Relaxed crystal structures

MgPd2Ga (Fm-3m), relaxed in r2SCAN:
{"group": "Fm-3m", "cell": {"a": 6.199}, "sites": [["Mg", "4a", 0, 0, 0], ["Ga", "4b", 0.5, 0.5, 0.5], ["Pd", "8c", 0.25, 0.25, 0.25]]}

Ca2Pd2Ga (Immm), relaxed in r2SCAN:
{"group": "Immm", "cell": {"a": 4.193, "b": 5.708, "c": 8.985}, "sites": [["Ca", "4i", 0, 0, 0.3037], ["Pd", "4g", 0, 0.2508, 0], ["Ga", "2b", 0, 0.5, 0.5]]}

CaNi2Ga2 (I4/mmm), relaxed in r2SCAN:
{"group": "I4/mmm", "cell": {"a": 3.997, "c": 10.356}, "sites": [["Ca", "2a", 0, 0, 0], ["Ni", "4d", 0, 0.5, 0.25], ["Ga", "4e", 0, 0, 0.3709]]}

CaCu2Ga2 (I4/mmm), relaxed in r2SCAN:
{"group": "I4/mmm", "cell": {"a": 4.227, "c": 9.854}, "sites": [["Ca", "2a", 0, 0, 0], ["Cu", "4d", 0, 0.5, 0.25], ["Ga", "4e", 0, 0, 0.3704]]}

SrCu2Ga2 (I4/mmm), relaxed in r2SCAN:
{"group": "I4/mmm", "cell": {"a": 4.355, "c": 10.006}, "sites": [["Sr", "2a", 0, 0, 0], ["Cu", "4d", 0, 0.5, 0.25], ["Ga", "4e", 0, 0, 0.3642]]}

CaPd2Ga2 (I4/mmm), relaxed in PBEsol:
{"group": "I4/mmm", "cell": {"a": 4.113, "c": 10.765}, "sites": [["Ca", "2a", 0, 0, 0], ["Pd", "4d", 0, 0.5, 0.25], ["Ga", "4e", 0, 0, 0.3817]]}

CaPd2Ga2 (I4/mmm), relaxed in r2SCAN:
{"group": "I4/mmm", "cell": {"a": 4.186, "c": 10.659}, "sites": [["Ca", "2a", 0, 0, 0], ["Pd", "4d", 0, 0.5, 0.25], ["Ga", "4e", 0, 0, 0.3795]]}

CaRh2Ga2 (I4/mmm), relaxed in r2SCAN:
{"group": "I4/mmm", "cell": {"a": 4.287, "c": 9.859}, "sites": [["Ca", "2a", 0, 0, 0], ["Rh", "4d", 0, 0.5, 0.25], ["Ga", "4e", 0, 0, 0.3681]]}

CaPt2Ga2 (I4/mmm), relaxed in r2SCAN:
{"group": "I4/mmm", "cell": {"a": 4.125, "c": 10.802}, "sites": [["Ca", "2a", 0, 0, 0], ["Pt", "4d", 0, 0.5, 0.25], ["Ga", "4e", 0, 0, 0.3825]]}

CaCu3Ga (I4mm), relaxed in PBEsol:
{"group": "I4mm", "cell": {"a": 4.239, "c": 9.246}, "sites": [["Ca", "2a", 0, 0, 0], ["Cu", "4b", 0, 0.5, 0.2471], ["Ga", "2a", 0, 0, 0.3699], ["Cu", "2a", 0, 0, 0.625]]}

CaNiGa3 (I4mm), relaxed in r2SCAN:
{"group": "I4mm", "cell": {"a": 4.162, "c": 10.329}, "sites": [["Ca", "2a", 0, 0, 0], ["Ga", "4b", 0, 0.5, 0.2415], ["Ga", "2a", 0, 0, 0.4036], ["Ni", "2a", 0, 0, 0.6293]]}

CaLa2Ga (P4/mmm), relaxed in r2SCAN:
{"group": "P4/mmm", "cell": {"a": 4.992, "c": 4.892}, "sites": [["Ga", "1a", 0, 0, 0], ["Ca", "1c", 0.5, 0.5, 0], ["La", "2e", 0, 0.5, 0.5]]}

CaPd2Ga2 (P4/nmm), relaxed in r2SCAN:
{"group": "P4/nmm", "origin": 2, "cell": {"a": 4.157, "c": 10.798}, "sites": [["Ca", "2c", 0.25, 0.25, 0.2533], ["Pd", "2a", 0.75, 0.25, 0], ["Pd", "2c", 0.25, 0.25, 0.6374], ["Ga", "2b", 0.75, 0.25, 0.5], ["Ga", "2c", 0.25, 0.25, 0.8689]]}

CaPd2Ga2 (Fddd), relaxed in r2SCAN:
{"group": "Fddd", "origin": 1, "cell": {"a": 5.419, "b": 10.517, "c": 13.835}, "sites": [["Ca", "8a", 0, 0, 0], ["Pd", "16g", 0, 0, 0.3925], ["Ga", "16f", 0, 0.3089, 0]]}
